Relaxed structures: amorphous Hf52La25Si23 oxide

A learned potential made each cell by melting and quenching, and DFT then relaxed it at 0 K.

A cell of the glass, with its volume free (Hf18La8O64Si8), relaxed in r2SCAN+rVV10:
98
Lattice="10.9374 0 0 0 10.9374 0 0 0 10.9374" pbc="T T T"
La 9.193 6.372 0.23
Hf 0.205 3.428 0.427
O 7.567 0.091 0.456
O 1.335 9.875 0.502
O 4.208 10.562 0.611
O 1.874 4.797 0.815
O 5.179 5.129 0.83
O 1.11 1.625 0.865
O 5.761 7.811 0.939
Hf 6.075 9.813 1.078
O 0.79 7.342 1.291
O 9.378 2.808 1.422
Hf 7.745 1.664 1.676
O 10.489 4.944 1.727
Si 0.802 8.913 1.706
Hf 3.635 4.232 1.812
O 10.198 9.23 2.094
La 2.697 0.555 2.248
O 7.878 5.792 2.354
Hf 5.954 6.337 2.373
O 3.226 6.487 2.383
O 7.562 9.116 2.414
O 4.095 2.445 2.634
Hf 1.182 5.904 2.707
O 6.165 0.632 2.75
O 8.957 0.485 2.941
O 1.897 9.178 2.887
O 7.275 3.134 3.008
Hf 9.051 4.212 3.04
Si 8.92 9.771 2.975
O 4.445 9.798 3.214
O 1.937 4.112 3.251
O 5.05 4.69 3.302
Hf 3.45 8.005 3.834
O 5.319 7.362 3.948
Hf 5.552 2.888 4.014
O 10.289 5.769 3.99
Si 5.49 10.745 3.997
O 10.242 2.904 4.201
O 1.907 1.451 4.431
O 1.769 6.874 4.462
O 9.18 9.509 4.562
O 4.758 0.99 4.95
Hf 1.189 3.212 4.908
O 6.441 10.111 5.115
O 8.324 4.642 5.183
La 9.619 0.859 5.311
O 7.235 2.001 5.431
Si 9.653 5.546 5.481
O 5.391 3.774 5.836
O 3.539 8.968 5.812
O 2.608 4.35 5.956
O 0.599 10.342 5.987
O 10.913 4.723 6.182
Hf 1.591 6.164 6.35
La 7.89 8.536 6.261
O 9.342 6.777 6.402
La 2.584 0.644 6.5
Hf 6.205 0.666 6.651
O 0.822 2.278 6.825
Hf 7.328 3.601 6.779
O 3.609 6.562 6.756
Si 4.132 8.105 7.054
O 1.283 7.933 7.182
O 5.744 8.022 7.188
O 7.936 10.822 7.215
Hf 4.219 4.616 7.299
Si 0.583 9.366 7.262
O 9.081 3.154 7.63
O 4.601 0.03 7.748
O 9.959 9.12 7.69
O 6.544 2.117 8.014
O 6.236 4.745 8.053
O 3.742 2.849 8.158
Hf 0.052 3.637 8.203
O 1.354 5.312 8.177
O 1.359 10.262 8.426
O 3.654 8.408 8.662
O 4.178 5.443 9.232
La 8.23 1.136 9.34
Si 9.72 8.792 9.294
La 6.01 7.288 9.507
O 8.264 8.125 9.465
Hf 4.06 10.23 9.526
Si 3.066 2.595 9.612
O 2.77 0.973 9.655
O 10.451 1.978 9.665
O 1.607 3.261 9.651
O 10.795 7.723 9.821
O 5.898 9.667 9.911
O 10.366 4.672 9.959
La 1.954 6.471 9.967
O 9.914 10.279 9.956
Hf 5.875 4.113 10.137
Hf 0.73 0.396 10.151
O 7.285 5.508 10.345
O 4.017 3.067 10.835
O 6.978 2.63 10.898

A cell of the glass, with its volume free (Hf18La10O67Si8), relaxed in r2SCAN+rVV10:
103
Lattice="11.0704 0 0 0 11.0704 0 0 0 11.0704" pbc="T T T"
O 4.055 4.375 0.006
O 5.41 6.857 0.038
La 8.007 4.072 0.071
O 10.345 0.189 0.265
O 2.51 7.893 0.354
O 10.235 5.011 0.472
O 10.62 7.472 0.601
Si 9.904 1.651 0.738
Hf 3.127 6.056 0.734
O 5.489 0.911 0.815
O 3.089 2.002 1.106
Hf 4.908 2.864 1.096
O 8.149 6.431 1.111
La 7.666 10.186 1.135
Hf 3.596 11.063 1.222
O 8.374 1.656 1.337
Si 9.756 6.319 1.382
La 0.479 9.532 1.417
O 6.246 4.349 1.533
Hf 6.127 6.541 1.83
O 10.795 2.305 1.909
O 1.954 5.035 1.939
O 4.207 6.44 2.422
O 9.43 9.676 2.402
O 6.45 8.443 2.455
O 1.869 0.158 2.564
O 10.202 6.621 2.905
O 4.061 9.952 2.877
La 1.746 2.724 2.951
O 4.412 3.034 3.123
O 8.778 4.595 3.149
O 1.614 8.428 3.181
La 8.957 2.41 3.644
La 2.038 6.38 3.943
O 7.175 10.499 3.957
Hf 5.496 9.386 4.143
Hf 2.306 10.006 4.133
Si 9.649 5.528 4.181
O 6.697 2.424 4.42
Si 5.402 3.374 4.363
O 0.175 5.008 4.408
O 5.657 4.99 4.561
La 9.07 9.079 4.557
O 0.08 2.268 4.699
O 5.857 7.595 5.021
O 8.998 6.766 5.08
O 5.162 0.168 5.171
O 0.375 9.678 5.232
O 9.252 0.466 5.271
O 2.181 0.668 5.305
O 2.15 3.815 5.471
O 3.606 9.405 5.548
Si 5.308 6.217 5.643
O 9.326 4.412 5.68
Hf 7.04 0.595 5.808
O 4.603 2.985 5.784
Hf 0.095 0.622 5.901
O 3.677 6.298 5.885
Hf 0.1 3.816 6.128
O 1.112 7.362 6.078
Hf 3.753 0.147 6.637
Si 3.2 3.301 6.554
O 7.506 9.915 6.613
O 7.831 2.202 6.877
Si 0.618 8.823 6.862
O 6.029 5.826 7.06
O 10.926 2.102 7.323
La 8.845 6.237 7.35
O 10.057 8.627 7.29
O 0.971 10.453 7.395
O 5.593 0.851 7.547
O 2.911 2.03 7.522
Hf 2.39 6.439 7.531
O 0.841 5.009 7.61
O 3.567 4.425 7.745
La 6.067 3.345 7.929
O 1.747 8.268 8.082
Hf 8.359 9.632 8.423
O 9.517 0.225 8.514
Hf 9.025 2.156 8.458
O 9.514 4.2 8.537
O 7.349 7.794 8.454
O 3.697 10.461 8.512
O 3.902 7.278 8.777
Hf 5.838 6.762 9.112
O 10.445 6.628 9.241
La 0.698 0.583 9.398
O 6.759 5.056 9.405
Hf 3.042 3.557 9.549
Hf 5.301 0.307 9.584
O 7.363 2.358 9.553
Hf 0.076 4.655 9.706
O 7.048 10.488 9.702
O 4.615 2.274 9.793
O 1.248 2.929 9.799
O 2.04 5.445 9.849
Hf 2.791 8.956 9.785
O 0.569 9.082 9.998
Si 10.447 7.988 10.114
O 9.076 8.826 10.185
O 9.937 2.541 10.418
O 4.503 9.886 10.807
O 2.161 10.679 10.935

A cell of the glass, with its volume free (Hf18La8O64Si8), relaxed in r2SCAN+rVV10:
98
Lattice="10.9877 0 0 0 10.9877 0 0 0 10.9877" pbc="T T T"
O 0.649 7.192 0.09
Hf 3.979 0.829 0.266
O 8.062 1.397 0.491
O 3.167 7.273 0.622
O 3.059 9.927 0.611
O 5.539 10.524 0.969
O 10.499 9.487 1.134
O 9.761 5.507 1.164
Hf 4.742 5.857 1.364
La 0.815 2.648 1.635
Si 3.259 8.614 1.552
Hf 7.471 10.897 1.669
O 5.753 4.128 1.777
O 3.852 1.85 1.918
O 6.532 6.569 2.24
O 4.729 8.309 2.202
La 0.051 7.294 2.301
La 8.132 4.617 2.489
Si 10.533 10.331 2.504
O 0.858 0.34 2.571
O 3.452 5.649 2.74
O 9.151 0.119 2.79
O 6.611 1.311 2.762
O 2.207 8.698 2.772
O 7.268 9.073 2.838
Si 6.118 7.966 2.965
Hf 5.205 2.717 3.153
O 9.971 2.852 3.339
O 1.573 3.652 3.436
O 10.828 9.277 3.713
O 9.152 6.383 3.906
O 6.952 3.55 4.249
Hf 1.826 10.245 4.185
Hf 2.632 5.083 4.476
O 0.722 6.151 4.541
O 5.779 7.664 4.55
La 8.136 1.295 4.739
O 3.746 10.35 4.722
O 4.366 4.019 4.767
O 4.939 1.602 4.885
Hf 0.228 2.968 4.936
Si 10.163 5.988 5.134
O 1.233 1.09 5.198
O 6.532 10.454 5.167
Si 5.062 0.041 5.416
O 3.27 6.804 5.449
La 8.2 8.604 5.398
O 9.963 4.457 5.654
O 9.326 10.471 5.742
Si 4.798 7.214 5.828
O 1.791 3.887 5.937
Hf 6.09 4.041 6.011
O 1.241 9.625 5.953
O 9.985 1.925 6.289
O 9.988 7.089 6.295
O 5.563 5.972 6.522
Hf 10.962 0.024 6.75
La 3.08 2.14 6.655
O 7.265 2.325 6.697
O 4.723 8.473 6.838
O 7.742 4.917 6.886
O 4.838 0.39 7.03
La 1.257 7.544 7.073
Hf 9.029 3.433 7.508
O 5.117 3.158 7.566
O 7.591 8.049 7.626
O 10.881 3.577 8.113
O 10.528 9.412 8.092
O 7.46 10.657 8.145
O 1.125 1.029 8.162
Hf 6.312 1.196 8.233
Hf 7.498 6.188 8.461
O 2.82 3.5 8.704
O 3.38 6.69 8.716
Hf 4.156 8.528 8.714
O 2.326 9.155 8.719
O 0.672 6.198 8.795
O 8.237 2.152 9.001
Hf 8.658 9.274 8.957
O 8.848 4.807 9.125
Hf 1.073 2.764 9.349
Hf 4.677 3.904 9.422
O 6.05 5.338 9.483
O 5.059 10.444 9.511
O 8.853 7.313 9.727
O 9.608 10.98 9.793
O 5.186 2.025 9.992
Si 9.064 1.454 10.232
Hf 10.203 5.847 10.208
Hf 2.165 6.073 10.211
La 0.893 10.187 10.173
O 5.425 8.094 10.338
O 10.432 2.229 10.647
Si 5.918 9.597 10.639
O 2.117 1.368 10.725
O 0.985 4.406 10.73
O 7.53 9.664 10.777
O 3.709 4.815 10.939

A cell of the glass, with its volume free (Hf18La8O64Si8), relaxed in r2SCAN+rVV10:
98
Lattice="11.0021 0 0 0 11.0021 0 0 0 11.0021" pbc="T T T"
O 6.605 6.813 0.055
La 9.822 7.395 0.128
La 4.46 9.59 0.079
La 8.612 0.061 0.313
Hf 5.102 5.361 0.332
Hf 2.09 6.699 0.717
O 2.212 8.734 0.692
Si 1.141 9.941 0.678
O 8.916 3.857 0.763
Si 5.699 1.859 0.981
O 0.429 4.925 1.008
O 4.151 7.219 0.951
Hf 0.021 2.905 1.08
O 4.976 3.281 1.208
O 8.487 9.049 1.535
O 4.799 0.665 1.638
O 7.199 1.611 1.565
O 0.504 7.239 2.097
Si 8.731 4.734 2.204
O 8.685 6.338 2.189
O 0.875 10.179 2.312
O 10.125 1.394 2.443
O 5.262 5.435 2.398
O 2.617 5.72 2.544
O 1.341 2.9 2.593
O 4.608 9.209 2.574
O 7.436 4.107 2.923
Hf 4.302 7.251 3.008
O 9.956 4.101 3.063
Hf 0.719 5.218 3.101
Hf 8.087 8.25 3.216
La 3.695 3.537 3.305
O 2.863 1.068 3.526
Hf 4.438 10.923 3.503
Hf 0.851 1.005 3.551
O 6.282 7.418 3.733
Hf 0.735 8.525 3.659
La 8.201 2.02 3.829
Hf 6.388 5.369 4.142
O 2.687 7.991 4.145
O 9.794 8.424 4.222
O 7.447 10.005 4.162
O 5.688 1.119 4.5
O 1.836 4.443 4.685
O 4.26 5.821 4.705
O 0.543 6.592 4.651
O 0.994 10.244 4.909
O 5.785 3.788 5.111
O 0.389 1.989 5.168
O 8.12 5.797 5.204
Hf 2.457 6.398 5.598
O 3.807 10.456 5.632
Si 7.755 10.34 5.706
O 8.567 0.749 5.821
O 3.464 2.45 6.102
O 8.49 3.26 6.181
Hf 1.593 3.092 6.273
Hf 4.857 0.963 6.378
Si 8.46 4.855 6.52
O 8.445 9.154 6.547
La 10.089 7.505 6.558
Hf 2.059 9.845 6.559
O 1.406 7.989 6.653
O 6.507 10.675 6.779
O 3.934 7.039 6.905
O 2.278 4.927 7.095
O 9.89 5.337 7.092
La 4.821 4.535 7.15
O 7.203 5.178 7.544
Hf 8.11 1.832 7.629
O 6.102 2.213 7.788
O 1.228 10.858 7.948
O 6.12 8.011 8.047
O 0.88 2.642 8.08
O 4.201 0.666 8.345
Si 4.547 7.549 8.292
Hf 7.421 9.55 8.465
O 8.572 0.219 8.691
Si 4.916 1.953 9.029
O 4.046 3.282 8.999
O 8.586 7.987 9.004
O 3.725 8.674 9.041
O 4.959 6.14 9.098
O 8.632 2.94 9.192
Hf 7.134 6.484 9.22
La 1.493 4.658 9.34
Hf 0.94 1.174 9.526
O 8.926 5.52 9.824
O 0.862 6.784 10.135
Si 8.267 4.099 10.231
O 6.683 9.911 10.243
O 6.673 4.373 10.256
O 5.714 1.538 10.368
O 10.355 1.459 10.67
O 1.469 2.762 10.691
O 3.141 5.194 10.847
O 1.999 0.109 10.94
O 10.728 9.666 10.957

A cell of the glass, with its volume free (Hf18La10O67Si8), relaxed in r2SCAN+rVV10:
103
Lattice="11.1418 0 0 0 11.1418 0 0 0 11.1418" pbc="T T T"
Si 9.077 1.936 0.19
O 10.415 2.995 0.194
La 8.368 5.373 0.153
O 6.286 6.814 0.308
O 9.279 7.498 0.644
O 6.571 3.985 0.713
O 1.382 11.117 0.656
O 7.671 9.776 0.91
O 5.006 8.854 1.109
Hf 5.882 10.674 1.094
O 1.633 5.087 1.247
O 4.059 0.476 1.474
O 8.499 1.96 1.739
La 0.25 6.86 1.708
Si 5.787 7.52 1.659
O 10.712 9.439 1.743
O 9.835 5.003 1.905
Si 0.562 10.672 1.998
La 0.635 3.364 2.307
Hf 8.828 8.772 2.375
O 10.957 0.819 2.624
O 4.831 6.736 2.722
O 7.022 7.817 2.718
La 6.346 3.197 2.789
O 5.864 10.771 3.142
O 1.654 10.13 3.173
O 4.28 2.734 3.389
O 9.714 7.379 3.428
Hf 9.198 1.29 3.638
O 8.685 10.415 3.634
La 3.632 0.483 3.689
O 1.818 7.565 3.682
O 7.012 5.13 3.838
O 0.577 5.305 3.915
O 10.244 2.963 4.139
O 1.821 2.281 4.276
O 3.177 5.21 4.255
Hf 5.994 6.745 4.346
La 9.327 5.267 4.412
Si 1.596 9.026 4.423
O 7.266 1.486 4.514
Si 1.859 6.083 4.462
Hf 7.005 10.526 4.88
Hf 3.436 3.404 5.14
O 6.341 8.618 5.157
O 0.232 9.126 5.237
O 2.902 9.275 5.378
O 9.899 0.92 5.551
O 4.155 1.517 5.765
Hf 0.428 2.238 5.765
O 4.899 6.58 6.031
O 1.758 6.506 6.051
O 8.002 3.282 6.23
O 5.122 3.882 6.201
O 8.395 9.713 6.285
O 7.683 6.455 6.353
Hf 10.321 10.337 6.413
O 1.089 0.484 6.503
O 1.89 3.717 6.501
Hf 6.28 2.187 6.603
O 10.243 6.115 6.551
O 6.093 11.129 6.61
Hf 3.37 7.645 6.841
O 10.569 3.565 6.997
Hf 6.918 8.39 7.191
La 3.343 11.061 7.334
Hf 0.694 5.187 7.442
Si 8.921 6.349 7.477
O 4.827 8.906 7.515
Hf 5.416 5.294 7.768
Hf 8.801 3.128 8.011
O 7.769 1.333 8.06
O 3.515 6.136 8.18
O 8.815 7.791 8.181
O 6.705 3.692 8.272
O 5.08 1.674 8.4
O 2.401 8.731 8.352
O 10.328 10.37 8.37
O 6.28 6.912 8.494
O 8.94 5.165 8.619
O 0.652 6.786 8.722
Hf 6.349 0.21 8.949
O 10.871 1.905 9.042
O 6.952 9.459 9.006
O 2.138 0.416 9.233
O 0.805 4.3 9.345
Si 1.451 7.965 9.476
O 5.028 4.788 9.693
Hf 0.295 11.138 9.815
La 4.739 8.127 9.884
Si 0.378 2.939 10.091
La 9.007 9.088 10.142
O 4.616 10.637 10.141
O 8.268 2.856 10.215
Hf 6.012 3.063 10.16
O 0.447 9.05 10.178
La 2.904 4.847 10.556
O 2.464 7.351 10.615
O 6.586 0.991 10.838
O 9.679 0.47 10.911
Hf 3.199 0.953 10.902
O 1.677 2.484 10.945
O 4.199 2.643 10.916

A cell of the glass, with its volume free (Hf18La8O64Si8), relaxed in r2SCAN+rVV10:
98
Lattice="11.1019 0 0 0 11.1019 0 0 0 11.1019" pbc="T T T"
O 0 7.953 0.141
O 11.023 0.7 0.186
O 2.887 1.447 0.292
Hf 6.811 3.925 0.297
La 6.773 8.38 0.309
Hf 10.529 9.901 0.619
O 8.797 3.291 0.84
O 8.586 10.026 0.913
Hf 1.099 6.221 0.988
O 10.312 5.41 1.216
O 3.737 9.582 1.308
O 2.881 5.12 1.366
O 1.051 2.98 1.677
O 6.202 2.65 1.863
O 7.397 5.248 1.961
La 3.715 3.018 2.251
Hf 9.222 4.291 2.604
O 7.51 7.834 2.595
O 10.779 9.651 2.583
O 1.149 7.031 2.721
O 4.102 7.439 2.724
Si 3.812 9.078 2.84
Si 0.673 2.717 3.229
Si 7.387 6.346 3.184
O 3.52 0.786 3.278
Si 6.787 2.147 3.283
O 6.931 0.536 3.4
O 0.225 1.194 3.5
La 8.582 9.782 3.503
O 5.119 9.643 3.602
O 8.091 2.974 3.731
O 2.449 9.508 3.661
O 10.809 3.895 3.752
O 2.098 2.768 4.045
O 3.804 4.992 4.001
Si 4.46 6.45 3.977
Hf 0.613 8.466 3.961
O 8.624 5.704 4.057
O 6.071 6.184 4.112
O 5.554 2.396 4.369
Hf 5.054 0.307 4.521
Hf 1.854 0.468 4.49
O 9.884 8.081 4.616
O 4.073 7.31 5.308
O 0.553 10.187 5.32
O 1.378 7.341 5.597
O 8.795 10.699 5.78
O 3.45 0.199 5.876
La 2.745 4.057 5.918
O 6.195 10.607 6.049
La 7.276 3.882 6.074
La 10.005 6.247 6.158
O 1.242 1.74 6.276
Si 2.82 7.376 6.323
O 9.501 3.764 6.622
Si 7.559 0.19 6.685
O 7.338 1.765 6.804
Hf 10.462 10.22 6.934
O 7.858 6.088 7.059
O 3.9 2.624 7.232
O 3.128 8.708 7.24
O 0.89 4.441 7.322
O 2.915 6.106 7.305
O 9.911 8.362 7.391
Hf 10.871 2.667 7.542
Hf 2.668 1.034 7.616
O 9.98 0.871 7.769
O 1.298 10.412 7.927
O 5.91 4.425 8.145
La 5.372 9.669 8.142
O 7.578 10.622 8.183
Si 2.058 9.077 8.452
O 1.106 7.795 8.594
Hf 1.565 5.633 8.85
Hf 6.928 6.124 8.791
O 1.504 2.062 8.876
O 4.198 0.831 9.02
O 5.666 7.659 8.96
Hf 4.866 2.956 9.053
O 10.523 5.898 9.066
O 3.3 4.457 9.267
Hf 10.104 7.925 9.363
O 10.203 2.779 9.556
O 3.002 9.566 9.666
O 10.054 9.894 9.66
La 8.609 0.882 9.84
O 8.006 4.798 9.936
O 8.231 7.469 9.874
O 6.661 2.4 9.965
O 0.911 4.416 10.536
Hf 9.883 4.515 10.494
O 2.374 6.697 10.494
O 5.747 10.272 10.531
Hf 1.087 2.23 10.855
Hf 3.953 5.505 10.865
Hf 3.889 10.855 10.896
O 5.922 5.934 10.963
O 4.757 3.616 11.092
